Relaxed point defects in PbSe (Fm-3m)

Each is one defect in a periodic cell, named by the atoms that it adds and removes. Nearby atoms may have rearranged, and its site needn't be the most stable one. Unless it was free, the lattice is the bulk crystal's, which may come from another functional.

One interstitial H atom (HPb27Se27, charge +1), loosely relaxed in r2SCAN+rVV10:
55
Lattice="9.2094 0 -9.2094 0 9.2094 -9.2094 9.2094 9.2094 0" pbc="T T T"
H 13.299 12.265 -16.425
Pb 9.214 6.178 -15.368
Se 9.212 9.227 -15.37
Se 12.25 12.274 -15.332
Se 15.346 15.336 -15.327
Pb 15.353 18.395 -15.335
Se 9.2 6.124 -12.3
Pb 12.285 6.18 -12.291
Se 6.129 9.222 -12.27
Pb 9.2 9.203 -12.299
Se 12.27 9.224 -12.303
Pb 15.346 9.184 -12.251
Se 9.217 12.278 -12.313
Se 12.27 15.332 -12.302
Pb 12.277 18.378 -12.292
Pb 6.143 6.168 -12.245
Pb 6.179 12.279 -12.229
Se 15.342 12.279 -12.235
Pb 12.301 12.28 -12.117
Pb 9.117 12.274 -9.277
Se 9.139 3.068 -9.226
Se 6.095 6.132 -9.195
Se 12.228 6.123 -9.232
Pb 15.307 6.138 -9.183
Pb 9.16 6.166 -9.222
Se 3.019 9.224 -9.228
Pb 6.09 9.212 -9.189
Se 9.17 9.222 -9.23
Pb 12.236 9.18 -9.232
Se 15.305 9.213 -9.193
Se 12.221 12.279 -9.214
Pb 15.298 12.277 -9.189
Se 9.17 15.33 -9.232
Pb 12.243 15.377 -9.224
Se 6.048 12.28 -9.142
Pb 9.042 3.068 -6.188
Se 3.071 6.127 -6.164
Se 9.209 6.117 -6.161
Pb 3.065 9.133 -6.156
Pb 9.201 9.164 -6.163
Se 12.28 9.216 -6.162
Se 9.267 12.277 -6.175
Pb 12.297 12.279 -6.172
Se 6.132 3.069 -6.107
Pb 6.15 6.167 -6.12
Pb 12.282 6.21 -6.146
Se 6.137 9.224 -6.117
Pb 6.385 12.282 -6.023
Se 3.073 3.067 -3.147
Se 6.131 6.126 -3.06
Pb 9.211 6.143 -3.083
Se 9.201 9.218 -3.091
Pb 9.192 12.275 -3.087
Pb 2.922 3.067 -0.288
Pb 9.153 9.177 -0.023

One interstitial H atom (HPb27Se27, charge -1), relaxed in r2SCAN+rVV10:
55
Lattice="9.2094 0 -9.2094 0 9.2094 -9.2094 9.2094 9.2094 0" pbc="T T T"
Pb 12.43 12.461 -18.266
H 13.787 13.543 -16.91
Pb 15.114 12.476 -15.584
Se 9.179 9.181 -15.353
Pb 12.301 15.253 -15.409
Se 15.422 15.486 -15.278
Se 12.084 12.114 -15.154
Se 9.204 6.13 -12.285
Se 6.134 9.18 -12.309
Pb 9.192 9.212 -12.295
Se 12.275 9.186 -12.252
Se 9.209 12.262 -12.278
Se 15.345 12.273 -12.32
Pb 15.33 15.326 -12.286
Se 12.273 15.353 -12.306
Pb 12.258 12.259 -12.222
Se 6.339 12.115 -9.398
Se 12.196 6.287 -9.289
Pb 15.375 12.253 -9.277
Se 9.272 3.073 -9.206
Se 6.115 6.083 -9.191
Pb 9.181 6.122 -9.232
Se 15.372 9.117 -9.236
Se 3.107 9.247 -9.174
Pb 6.152 9.155 -9.241
Se 9.237 9.187 -9.213
Pb 12.298 9.265 -9.193
Pb 9.268 12.26 -9.227
Pb 6.079 15.252 -9.19
Se 9.181 15.354 -9.215
Pb 12.257 15.388 -9.23
Se 12.348 12.316 -9.143
Se 6.081 3.101 -6.195
Pb 9.117 3.053 -6.173
Se 3.089 6.083 -6.162
Pb 6.13 6.181 -6.15
Se 6.1 9.236 -6.179
Pb 9.164 9.223 -6.16
Pb 15.307 9.263 -6.179
Pb 9.202 15.326 -6.156
Se 9.237 6.14 -6.143
Se 12.252 9.116 -6.117
Pb 3.038 9.156 -6.129
Se 9.165 12.274 -6.143
Pb 12.213 12.254 -6.114
Pb 6.104 3.05 -3.16
Pb 3.059 0.011 -3.05
Pb 3.044 6.122 -3.096
Pb 9.189 6.115 -3.087
Pb 6.12 9.221 -3.116
Se 9.205 9.188 -3.072
Pb 9.176 12.263 -3.102
Se 3.072 3.072 -3.01
Se 6.135 6.138 -3.043
Pb 0.02 0.011 -0.009

One interstitial H atom (HPb27Se27, atomic moments summing to 0.4 μB), loosely relaxed in r2SCAN+rVV10:
55
Lattice="9.2094 0 -9.2094 0 9.2094 -9.2094 9.2094 9.2094 0" pbc="T T T"
Pb 9.203 9.211 -18.376
Se 9.188 9.213 -15.364
Se 12.314 12.294 -15.434
Pb 12.314 15.357 -15.359
Se 15.34 15.365 -15.35
Pb 9.257 6.175 -15.309
Pb 6.183 9.222 -15.296
Pb 9.288 12.299 -15.282
Pb 15.485 12.303 -15.082
Pb 12.206 12.295 -12.355
Pb 9.183 3.087 -12.264
Se 9.156 6.153 -12.284
Pb 12.265 6.178 -12.295
Se 6.083 9.216 -12.284
Se 12.226 9.214 -12.328
Se 9.145 12.289 -12.272
Pb 9.207 15.363 -12.251
Se 12.229 15.361 -12.329
Pb 6.134 6.182 -12.238
Pb 9.212 9.231 -12.245
Pb 15.348 9.212 -12.231
Se 15.282 12.293 -12.219
Pb 11.979 3.09 -9.353
Se 12.219 6.155 -9.264
Se 3.007 9.221 -9.267
Se 12.234 12.292 -9.282
Pb 6.085 3.105 -9.167
Se 9.102 3.08 -9.204
Pb 3.053 6.169 -9.215
Se 6.075 6.169 -9.212
Pb 9.195 6.184 -9.173
Pb 15.344 6.223 -9.173
Pb 6.138 9.176 -9.166
Se 9.147 9.219 -9.221
Pb 12.267 9.226 -9.208
Se 15.286 9.225 -9.21
Se 6.122 12.299 -9.241
Se 9.151 15.37 -9.218
Pb 9.307 12.308 -9.148
H 5.039 12.313 -8.149
Pb 3.102 3.088 -6.182
Se 3.066 6.159 -6.191
Se 12.27 9.21 -6.194
Se 6.155 3.088 -6.139
Pb 6.181 6.174 -6.102
Se 9.195 6.156 -6.149
Pb 3.112 9.248 -6.139
Se 6.132 9.228 -6.148
Pb 9.269 9.214 -6.093
Se 9.232 12.29 -6.146
Pb 6.075 3.085 -3.192
Se 3.022 3.08 -3.145
Se 6.085 6.152 -3.075
Se 9.153 9.21 -3.078
Pb 12.276 9.21 -3.083

Tl in place of one Pb atom (Pb63Se64Tl, charge -1), relaxed in r2SCAN+rVV10:
128
Lattice="-12.2793 0 12.2793 0 12.2793 12.2793 -12.2793 12.2793 0" pbc="T T T"
Tl 0.001 0.001 0.002
Pb -3.055 3.056 0.002
Pb -6.139 6.141 0.001
Pb -3.055 0.002 3.059
Se -3.069 3.07 3.07
Pb -0.003 3.056 3.056
Se -6.14 6.142 3.073
Pb -12.278 9.228 3.062
Se -9.21 9.212 3.069
Pb -9.225 12.281 3.055
Se -12.279 12.281 3.167
Pb -6.139 0.001 6.14
Se -6.139 3.073 6.14
Pb -12.278 6.14 6.141
Se -9.206 6.141 6.14
Pb -6.138 6.142 6.141
Se -3.071 6.142 6.143
Pb 0.001 6.141 6.141
Pb -15.342 9.215 6.144
Se -12.277 9.204 6.144
Pb -9.211 9.216 6.14
Se -6.137 9.21 6.142
Se -15.355 12.281 6.147
Pb -12.279 12.281 6.132
Se -9.201 12.281 6.14
Pb -6.138 12.281 6.14
Pb -15.344 15.347 6.141
Pb -9.214 15.345 6.137
Se -12.278 15.356 6.142
Pb -9.221 0.001 9.223
Pb -12.276 3.055 9.224
Se -9.209 3.069 9.21
Pb -15.34 6.14 9.218
Se -12.276 6.144 9.204
Pb -9.21 6.141 9.214
Se -6.136 6.141 9.208
Pb -18.414 9.215 9.216
Se -15.347 9.208 9.211
Pb -12.273 9.219 9.22
Se -9.201 9.208 9.207
Pb -6.133 9.216 9.217
Se -3.063 9.213 9.216
Se -18.41 12.281 9.203
Pb -15.335 12.281 9.223
Se -12.274 12.28 9.229
Pb -9.212 12.281 9.215
Se -6.139 12.28 9.203
Pb -18.417 15.347 9.215
Pb -12.276 15.342 9.217
Pb -6.135 15.344 9.214
Se -15.35 15.353 9.208
Se -9.204 15.353 9.204
Pb -15.341 18.421 9.218
Se -12.276 18.416 9.205
Pb -9.21 18.42 9.214
Pb -9.225 3.057 12.277
Se -12.279 3.162 12.279
Se -15.354 6.145 12.283
Pb -12.278 6.13 12.281
Se -9.202 6.145 12.279
Pb -6.138 6.141 12.28
Pb -21.499 9.228 12.28
Se -18.414 9.205 12.282
Pb -15.339 9.22 12.285
Se -12.277 9.229 12.281
Pb -9.214 9.22 12.279
Se -6.14 9.205 12.281
Se -21.392 12.282 12.279
Pb -18.427 12.282 12.279
Se -15.33 12.281 12.284
Pb -12.278 12.28 12.28
Se -9.228 12.281 12.275
Pb -6.13 12.28 12.281
Se -3.165 12.281 12.281
Pb -15.342 15.343 12.282
Se -12.28 15.332 12.279
Pb -9.217 15.342 12.277
Se -18.417 15.357 12.28
Se -6.142 15.356 12.279
Se -15.354 18.417 12.282
Pb -12.278 18.431 12.281
Se -9.202 18.417 12.279
Se -12.276 21.4 12.283
Pb -15.331 21.507 12.286
Pb -15.345 6.142 15.348
Pb -9.215 6.141 15.344
Pb -18.419 9.217 15.348
Pb -12.279 9.22 15.345
Pb -6.139 9.215 15.346
Pb -15.343 12.281 15.346
Se -12.282 12.281 15.33
Pb -9.221 12.281 15.337
Se -21.492 15.35 15.346
Pb -18.422 15.346 15.345
Pb -12.282 15.342 15.342
Pb -6.141 15.347 15.344
Pb -15.345 18.421 15.348
Pb -9.215 18.421 15.344
Se -12.28 6.145 15.356
Se -15.352 9.208 15.357
Se -9.206 9.208 15.352
Se -18.417 12.281 15.356
Se -6.146 12.281 15.356
Se -15.354 15.354 15.354
Se -9.208 15.353 15.351
Se -18.419 18.42 15.352
Se -12.28 18.417 15.356
Se -15.347 21.493 15.352
Pb -15.342 9.216 18.425
Se -12.278 9.204 18.419
Pb -9.212 9.215 18.42
Se -15.355 12.28 18.418
Pb -12.277 12.28 18.428
Se -9.202 12.28 18.411
Pb -15.344 15.345 18.422
Pb -9.214 15.346 18.418
Se -18.418 15.351 18.419
Se -12.279 15.356 18.417
Se -21.485 18.42 18.418
Pb -18.418 18.419 18.42
Se -15.35 18.419 18.421
Se -18.417 21.487 18.42
Se -12.277 12.28 21.393
Pb -15.331 12.282 21.506
Se -15.345 15.349 21.492
Se -18.416 18.419 21.487
Pb -24.552 21.506 21.509
Se -21.486 21.492 21.491

Tl in place of one Pb atom (Pb63Se64Tl, charge +1), relaxed in r2SCAN+rVV10:
128
Lattice="-12.2793 0 12.2793 0 12.2793 12.2793 -12.2793 12.2793 0" pbc="T T T"
Tl 0 0.002 0.002
Pb -6.139 6.141 0
Pb -9.205 9.209 0.008
Se -12.261 12.278 3.015
Pb -3.05 0.002 3.053
Pb -6.127 3.077 3.077
Se -3.06 3.064 3.065
Pb -9.203 6.142 3.075
Se -6.134 6.142 3.067
Pb -12.269 9.21 3.075
Se -9.203 9.213 3.074
Pb -9.199 12.281 3.08
Pb -6.14 0.001 6.14
Pb -9.202 3.076 6.15
Se -6.138 3.066 6.14
Pb -3.075 3.076 6.131
Pb -12.279 6.14 6.141
Se -9.211 6.142 6.144
Pb -6.139 6.139 6.14
Se -3.068 6.142 6.136
Pb 0.001 6.141 6.141
Se -12.28 9.221 6.14
Pb -9.203 9.213 6.146
Se -6.14 9.216 6.139
Se -15.343 12.28 6.132
Pb -12.302 12.283 6.108
Se -9.222 12.28 6.143
Pb -6.139 12.28 6.139
Se -12.279 15.339 6.141
Pb -9.202 15.349 6.148
Pb -9.227 0.001 9.225
Se -9.215 3.063 9.218
Pb -6.148 3.076 9.203
Se -12.283 6.138 9.213
Pb -9.214 6.138 9.213
Se -6.144 6.142 9.212
Pb -3.075 6.14 9.205
Se -15.355 9.214 9.204
Pb -12.286 9.209 9.194
Se -9.216 9.209 9.217
Pb -6.146 9.213 9.204
Se -3.073 9.212 9.206
Pb -0.008 9.212 9.209
Se -18.427 12.28 9.215
Pb -15.358 12.279 9.201
Se -12.278 12.279 9.199
Pb -9.205 12.281 9.204
Se -6.144 12.28 9.223
Se -15.353 15.345 9.206
Pb -6.145 15.347 9.205
Pb -12.286 15.351 9.197
Se -9.216 15.352 9.217
Se -12.283 18.423 9.214
Pb -9.213 18.423 9.215
Se -12.28 3.035 12.279
Se -15.345 6.139 12.276
Pb -12.276 6.123 12.283
Se -9.212 6.139 12.284
Pb -6.139 6.141 12.28
Se -18.418 9.222 12.278
Pb -15.365 9.21 12.273
Se -12.28 9.215 12.278
Pb -9.194 9.211 12.286
Se -6.14 9.222 12.28
Pb -3.07 9.212 12.271
Se -21.545 12.278 12.295
Pb -18.452 12.283 12.255
Se -15.359 12.279 12.281
Pb -12.279 12.28 12.279
Se -9.198 12.282 12.277
Pb -6.106 12.278 12.303
Se -3.013 12.283 12.262
Se -18.418 15.339 12.279
Se -12.277 15.346 12.281
Se -6.139 15.339 12.281
Pb -21.487 15.351 12.289
Pb -15.363 15.351 12.274
Pb -9.192 15.353 12.287
Se -15.345 18.423 12.276
Pb -12.281 18.439 12.278
Se -9.211 18.422 12.284
Se -12.277 21.527 12.281
Pb -15.343 6.139 15.346
Se -12.273 6.138 15.347
Se -15.34 9.209 15.342
Se -18.413 12.281 15.335
Se -6.13 12.281 15.342
Se -15.34 15.353 15.343
Se -18.412 18.419 15.348
Pb -15.342 18.423 15.347
Se -12.273 18.423 15.347
Se -15.341 21.498 15.342
Pb -18.41 9.213 15.355
Pb -12.27 9.212 15.364
Se -9.203 9.217 15.354
Pb -15.351 12.281 15.354
Se -12.279 12.282 15.359
Pb -9.199 12.282 15.358
Pb -24.548 15.35 15.353
Se -21.482 15.35 15.354
Pb -18.409 15.349 15.356
Se -9.201 15.347 15.356
Pb -12.27 15.351 15.367
Pb -21.481 18.421 15.355
Pb -18.407 21.485 15.356
Pb -15.354 9.212 18.412
Se -12.278 9.221 18.419
Se -15.335 12.28 18.415
Se -9.215 12.28 18.426
Se -18.417 15.344 18.42
Pb -15.353 15.348 18.414
Se -12.277 15.339 18.42
Se -21.489 18.419 18.424
Pb -18.418 18.422 18.42
Se -15.346 18.418 18.417
Pb -21.482 21.485 18.428
Se -18.419 21.493 18.419
Pb -15.355 21.484 18.41
Pb -12.254 12.278 18.452
Pb -15.358 12.281 21.479
Se -12.296 12.283 21.544
Se -15.353 15.348 21.486
Pb -12.287 15.352 21.487
Se -18.422 18.418 21.492
Pb -15.353 18.419 21.485
Se -21.496 21.497 21.495
Pb -18.428 21.484 21.482
Pb -15.351 15.353 24.552

One interstitial S atom (Pb27SSe27, charge -2), loosely relaxed in r2SCAN+rVV10:
55
Lattice="9.2094 0 -9.2094 0 9.2094 -9.2094 9.2094 9.2094 0" pbc="T T T"
Se 12.032 12.082 -15.609
Se 15.603 15.575 -15.615
Se 9.224 9.204 -15.349
S 13.81 13.812 -13.796
Se 9.24 6.123 -12.283
Se 6.124 9.192 -12.296
Pb 9.208 9.205 -12.286
Se 12.27 9.253 -12.272
Se 9.15 12.258 -12.282
Pb 6.195 6.086 -12.231
Pb 12.217 12.358 -12.213
Se 15.613 12.071 -12.028
Se 12.003 15.58 -12.019
Se 6.138 12.259 -9.266
Pb 6.162 3.04 -9.17
Se 9.21 3.045 -9.207
Se 6.134 6.124 -9.185
Pb 9.212 6.136 -9.207
Se 12.277 6.127 -9.242
Pb 3.043 6.157 -9.166
Se 3.073 9.204 -9.2
Pb 6.136 9.207 -9.212
Se 9.208 9.193 -9.212
Pb 12.281 9.204 -9.209
Se 15.344 9.201 -9.225
Pb 9.207 12.259 -9.205
Se 9.206 15.318 -9.21
Pb 9.208 18.405 -9.211
Se 12.281 12.262 -9.148
Pb 6.144 0.027 -6.151
Pb 9.175 3.045 -6.159
Pb 12.244 6.087 -6.179
Pb 0.045 6.156 -6.166
Se 6.149 9.248 -6.151
Pb 6.186 12.364 -6.18
Pb 3.087 3.062 -6.125
Se 6.114 3.106 -6.112
Se 3.105 6.119 -6.108
Pb 6.122 6.148 -6.117
Se 9.184 6.127 -6.141
Pb 3.068 9.208 -6.148
Pb 9.211 9.206 -6.137
Se 12.296 9.202 -6.127
Se 9.271 12.262 -6.142
Pb 3.062 0.024 -3.065
Se 3.106 3.107 -3.103
Pb 6.13 3.06 -3.081
Se 6.097 6.114 -3.112
Pb 3.092 6.15 -3.092
Pb 6.143 9.203 -3.068
Se 9.196 9.202 -3.075
Pb 0.045 3.042 -3.05
Pb 9.16 6.155 -3.046
Pb 3.053 3.042 -0.041
Pb 6.163 6.153 -0.048

One interstitial S atom (Pb27SSe27), loosely relaxed in r2SCAN+rVV10:
55
Lattice="9.2094 0 -9.2094 0 9.2094 -9.2094 9.2094 9.2094 0" pbc="T T T"
S 12.999 12.862 -16.077
Pb 18.366 15.372 -15.385
Se 9.221 9.173 -15.281
Se 15.433 15.372 -15.316
Se 11.702 11.755 -14.757
Pb 15.308 15.359 -12.351
Pb 12.219 6.162 -12.314
Pb 9.163 9.204 -12.323
Pb 15.264 9.192 -12.32
Se 15.341 12.287 -12.283
Pb 18.386 12.277 -12.291
Se 9.236 6.139 -12.217
Se 6.171 9.217 -12.241
Se 12.3 9.196 -12.188
Se 9.187 12.269 -12.192
Se 12.323 15.368 -12.228
Pb 12.297 12.332 -12.015
Pb 15.297 6.137 -9.257
Pb 9.164 6.15 -9.264
Pb 6.116 9.211 -9.271
Pb 12.235 9.185 -9.262
Pb 9.172 12.275 -9.258
Se 6.199 6.162 -9.182
Se 12.33 6.221 -9.202
Se 3.126 9.228 -9.176
Se 15.41 9.225 -9.179
Pb 18.363 9.2 -9.234
Se 6.259 12.304 -9.243
Pb 15.336 12.274 -9.237
Pb 12.242 15.346 -9.249
Se 9.274 15.374 -9.16
Se 9.294 3.092 -9.128
Se 9.258 9.218 -9.14
Se 12.371 12.317 -9.09
Pb 8.943 3.114 -6.191
Pb 6.068 6.119 -6.199
Pb 12.148 6.255 -6.167
Pb 3.061 8.974 -6.246
Pb 9.149 9.199 -6.168
Pb 15.319 9.165 -6.189
Pb 6.366 12.225 -6.15
Se 6.031 3.057 -6.132
Se 3.106 6.037 -6.088
Se 9.195 6.152 -6.087
Se 6.167 9.194 -6.094
Se 12.321 9.199 -6.086
Pb 12.261 12.231 -6.145
Se 9.304 12.273 -6.052
Se 3.069 3.085 -3.166
Pb 6.128 3.066 -3.086
Pb 9.132 6.13 -3.092
Pb 12.217 9.205 -3.125
Se 6.17 6.147 -3.033
Se 9.231 9.209 -3.004
Pb 3.027 3.023 -0.247

One interstitial B atom (BPb27Se27, charge +3), relaxed in r2SCAN+rVV10:
55
Lattice="9.2094 0 -9.2094 0 9.2094 -9.2094 9.2094 9.2094 0" pbc="T T T"
Pb 12.249 9.216 -15.381
Se 9.2 9.197 -15.328
Se 12.586 12.646 -15.04
Se 15.06 15.029 -15.047
B 13.821 13.844 -13.801
Se 15.059 12.645 -12.563
Se 12.575 15.028 -12.558
Se 9.324 6.111 -12.296
Se 12.317 9.065 -12.298
Pb 9.216 9.206 -12.294
Pb 15.354 9.229 -12.277
Se 6.154 9.379 -12.267
Pb 6.158 12.314 -12.261
Se 9.123 12.29 -12.287
Pb 12.062 12.025 -12.071
Pb 6.385 6.414 -12.039
Se 12.305 6.113 -9.307
Se 6.133 12.292 -9.29
Pb 6.14 3.048 -9.185
Se 9.214 3.074 -9.208
Pb 9.209 6.124 -9.214
Se 3.094 9.198 -9.219
Pb 6.125 9.211 -9.207
Se 9.22 9.184 -9.2
Pb 12.266 9.192 -9.241
Se 15.349 9.203 -9.187
Pb 9.199 12.255 -9.217
Se 9.217 15.319 -9.205
Pb 12.256 15.345 -9.21
Se 6.126 6.115 -9.095
Se 12.29 12.282 -9.119
Pb 12.042 6.397 -6.378
Pb 6.348 12.032 -6.352
Se 6.222 2.951 -6.216
Pb 9.176 3.044 -6.155
Se 2.977 6.279 -6.229
Pb 9.18 9.194 -6.154
Pb 12.252 12.301 -6.168
Pb 9.212 15.348 -6.17
Pb 6.135 6.119 -6.132
Se 9.11 6.112 -6.117
Se 6.122 9.068 -6.103
Pb 15.324 9.194 -6.147
Se 12.281 9.373 -6.141
Se 9.3 12.283 -6.13
Pb 0.026 3.041 -3.069
Pb 3.079 6.116 -3.077
Pb 9.202 6.149 -3.054
Se 9.233 9.201 -3.074
Pb 12.274 9.188 -3.097
Se 2.992 2.949 -2.988
Se 6.242 6.286 -2.969
Pb 3.054 3.041 -0.036
Pb 6.16 6.151 -0.015
Pb 9.197 9.199 -0.018

One interstitial Zn atom (Pb64Se64Zn, charge +2), relaxed in r2SCAN+rVV10:
129
Lattice="-12.2793 0 12.2793 0 12.2793 12.2793 -12.2793 12.2793 0" pbc="T T T"
Pb -6.153 6.15 0.014
Pb -9.202 9.201 0.007
Se -9.212 9.216 3.046
Se -3.07 3.07 3.07
Pb -9.205 6.141 3.108
Se -6.13 6.137 3.051
Pb -6.138 9.208 3.12
Se -12.28 12.281 3.069
Pb -6.147 0.013 6.148
Pb -9.212 3.113 6.137
Se -6.141 3.055 6.139
Pb -12.241 6.141 6.145
Pb -6.133 6.125 6.135
Se -3.05 6.139 6.13
Pb -15.342 9.202 6.147
Se -12.302 9.215 6.137
Pb -9.232 9.228 6.118
Pb -3.121 9.21 6.138
Pb -6.141 12.236 6.142
Se -15.357 12.268 6.143
Pb -12.289 12.291 6.129
Se -9.211 12.3 6.138
Pb -15.343 15.34 6.132
Pb -9.205 15.338 6.145
Se -12.273 15.364 6.142
Pb -0.014 6.148 6.153
Se -9.183 6.17 6.165
Se -6.176 9.182 6.175
Pb -9.201 0.012 9.202
Se -9.21 3.055 9.209
Pb -6.137 3.112 9.211
Pb -15.336 6.15 9.196
Se -12.298 6.137 9.219
Pb -9.215 6.125 9.215
Pb -3.106 6.141 9.205
Se -6.164 6.167 9.185
Se -15.266 9.227 9.223
Pb -12.229 9.209 9.211
Se -9.173 9.182 9.173
Pb -6.119 9.226 9.229
Se -3.046 9.216 9.211
Pb -0.008 9.202 9.202
Pb -9.208 12.237 9.208
Se -18.404 12.35 9.224
Pb -15.302 12.328 9.206
Se -12.269 12.271 9.205
Se -6.137 12.299 9.212
Pb -12.321 15.306 9.207
Se -9.22 15.278 9.22
Pb -6.146 15.338 9.203
Se -15.357 15.362 9.207
Se -12.353 18.407 9.231
Pb -18.185 9.43 9.443
Pb -9.426 18.2 9.427
Pb -6.144 6.142 12.243
Pb -9.211 9.21 12.228
Pb -15.352 3.076 12.276
Se -12.279 3.069 12.279
Se -15.366 6.144 12.262
Pb -12.29 6.129 12.29
Se -9.219 6.138 12.299
Pb -15.305 9.206 12.323
Se -12.269 9.206 12.27
Se -6.137 9.217 12.302
Se -21.486 12.268 12.271
Pb -18.422 12.328 12.326
Se -15.347 12.284 12.282
Pb -12.281 12.283 12.281
Se -9.205 12.271 12.27
Pb -6.13 12.292 12.288
Se -3.069 12.281 12.28
Pb -21.497 15.34 12.286
Pb -15.346 15.348 12.282
Se -12.281 15.347 12.281
Pb -9.206 15.306 12.321
Se -18.422 15.363 12.271
Se -6.142 15.366 12.272
Se -15.365 18.427 12.264
Pb -12.325 18.422 12.325
Pb -15.337 21.501 12.291
Se -12.266 21.486 12.267
Se -18.405 9.228 12.361
Se -9.231 18.407 12.354
Pb -15.338 6.13 15.338
Pb -9.196 6.149 15.335
Pb -12.324 9.206 15.305
Se -9.223 9.227 15.267
Pb -6.146 9.201 15.34
Pb -21.499 12.292 15.339
Pb -15.347 12.283 15.347
Se -12.281 12.284 15.347
Pb -9.206 12.327 15.302
Pb -18.422 15.305 15.307
Se -15.347 15.347 15.347
Pb -12.282 15.348 15.346
Pb -6.132 15.34 15.342
Se -18.397 18.406 15.275
Pb -15.303 18.423 15.303
Pb -12.291 21.501 15.338
Pb -12.276 3.076 15.352
Se -12.262 6.144 15.366
Se -15.359 9.206 15.359
Se -18.423 12.27 15.36
Se -6.142 12.267 15.358
Se -21.487 15.365 15.356
Se -9.207 15.362 15.356
Se -12.263 18.427 15.365
Se -15.362 21.486 15.361
Pb -15.353 24.555 15.353
Pb -9.444 9.429 18.185
Pb -18.2 18.198 18.201
Se -12.361 9.226 18.405
Se -15.358 12.271 18.423
Pb -12.325 12.326 18.422
Se -9.222 12.35 18.405
Se -18.409 15.277 18.408
Pb -15.307 15.306 18.423
Se -12.273 15.361 18.422
Se -15.274 18.407 18.398
Se -21.395 18.505 18.511
Se -18.501 21.411 18.502
Zn -19.951 19.981 19.951
Se -18.511 18.505 21.395
Se -21.402 21.41 21.404
Pb -15.34 12.292 21.499
Se -12.271 12.268 21.486
Pb -12.286 15.34 21.497
Se -15.356 15.365 21.487
Pb -24.555 24.555 24.555

One interstitial Zn atom (Pb64Se64Zn), relaxed in r2SCAN+rVV10:
129
Lattice="-12.2793 0 12.2793 0 12.2793 12.2793 -12.2793 12.2793 0" pbc="T T T"
Se -6.14 6.137 3.049
Pb -6.131 3.068 3.065
Se -3.067 3.057 3.068
Pb -9.202 6.141 3.111
Pb -3.069 6.126 3.071
Pb -12.284 9.225 3.064
Se -9.215 9.202 3.064
Pb -6.148 9.209 3.115
Se -12.291 12.287 3.058
Pb -9.224 12.274 3.066
Pb -9.201 3.11 6.149
Se -6.126 3.057 6.129
Pb -12.238 6.141 6.147
Pb -6.123 6.109 6.12
Se -3.054 6.133 6.14
Se -12.284 9.203 6.133
Pb -9.23 9.229 6.119
Pb -3.115 9.206 6.148
Pb -6.148 12.227 6.143
Se -15.355 12.271 6.148
Pb -12.283 12.275 6.125
Se -9.219 12.28 6.131
Pb -15.344 15.343 6.132
Se -12.265 15.346 6.143
Se -9.193 6.153 6.157
Se -6.152 9.182 6.155
Pb -12.285 3.068 9.218
Se -9.221 3.057 9.223
Pb -6.152 3.116 9.197
Se -12.3 6.137 9.21
Pb -9.231 6.109 9.226
Pb -3.115 6.142 9.201
Se -6.16 6.158 9.19
Se -15.288 9.211 9.22
Pb -12.235 9.21 9.2
Se -9.195 9.181 9.196
Pb -6.122 9.234 9.227
Se -3.064 9.201 9.217
Pb -9.207 12.227 9.2
Se -18.415 12.34 9.214
Pb -15.315 12.318 9.207
Se -12.274 12.273 9.199
Se -6.137 12.287 9.212
Pb -3.071 12.274 9.22
Pb -12.319 15.316 9.206
Se -9.226 15.279 9.225
Se -15.362 15.351 9.208
Se -12.346 18.412 9.216
Pb -18.19 9.441 9.439
Pb -9.421 18.194 9.418
Pb -6.148 6.142 12.236
Pb -9.201 9.205 12.234
Pb -15.352 3.077 12.277
Se -12.281 3.057 12.283
Pb -9.218 3.064 12.284
Se -15.352 6.15 12.277
Pb -12.278 6.126 12.28
Se -9.209 6.134 12.296
Se -18.408 9.212 12.341
Pb -15.306 9.21 12.322
Se -12.269 9.196 12.27
Se -6.133 9.201 12.287
Pb -3.063 9.222 12.286
Se -21.481 12.272 12.274
Pb -18.422 12.319 12.314
Se -15.344 12.287 12.285
Pb -12.283 12.283 12.28
Se -9.202 12.27 12.269
Pb -6.129 12.274 12.278
Se -3.063 12.284 12.286
Pb -15.344 15.349 12.285
Se -12.282 15.338 12.281
Pb -9.206 15.312 12.316
Se -6.143 15.347 12.267
Se -18.42 15.351 12.267
Se -15.356 18.425 12.273
Pb -12.316 18.42 12.315
Se -9.218 18.409 12.344
Se -12.271 21.476 12.271
Pb -9.203 21.478 12.273
Pb -12.32 9.214 15.308
Se -9.218 9.209 15.289
Pb -15.348 12.283 15.345
Se -12.289 12.289 15.339
Pb -9.21 12.316 15.311
Se -6.153 12.274 15.349
Pb -18.422 15.316 15.31
Se -15.347 15.338 15.347
Pb -12.284 15.353 15.344
Se -18.413 18.412 15.283
Pb -15.314 18.42 15.313
Pb -12.277 3.08 15.352
Se -12.276 6.153 15.353
Se -15.358 9.195 15.359
Se -18.429 12.274 15.354
Se -21.485 15.346 15.362
Se -9.206 15.35 15.361
Pb -21.485 18.416 15.365
Se -12.274 18.428 15.355
Pb -18.423 21.484 15.355
Se -15.356 21.476 15.357
Pb -15.357 24.553 15.354
Pb -9.441 9.436 18.188
Pb -18.211 18.194 18.21
Se -12.339 9.208 18.41
Se -15.36 12.269 18.426
Pb -12.317 12.316 18.418
Se -9.218 12.334 18.41
Se -18.403 15.279 18.403
Pb -15.313 15.312 18.422
Pb -21.482 15.362 18.425
Se -12.266 15.35 18.422
Pb -24.544 18.416 18.423
Se -15.286 18.409 18.411
Pb -15.356 21.478 18.425
Pb -18.416 24.54 18.413
Se -21.419 18.454 18.491
Se -18.451 21.436 18.46
Zn -19.961 20.021 19.951
Se -18.494 18.468 21.413
Se -12.28 12.274 21.476
Se -15.363 15.347 21.486
Pb -18.43 15.365 21.479
Pb -15.366 18.418 21.484
Se -21.452 21.437 21.456
Pb -24.554 21.485 21.484
Pb -21.496 24.54 21.491
Pb -18.423 18.419 24.543
Pb -24.554 24.553 24.551
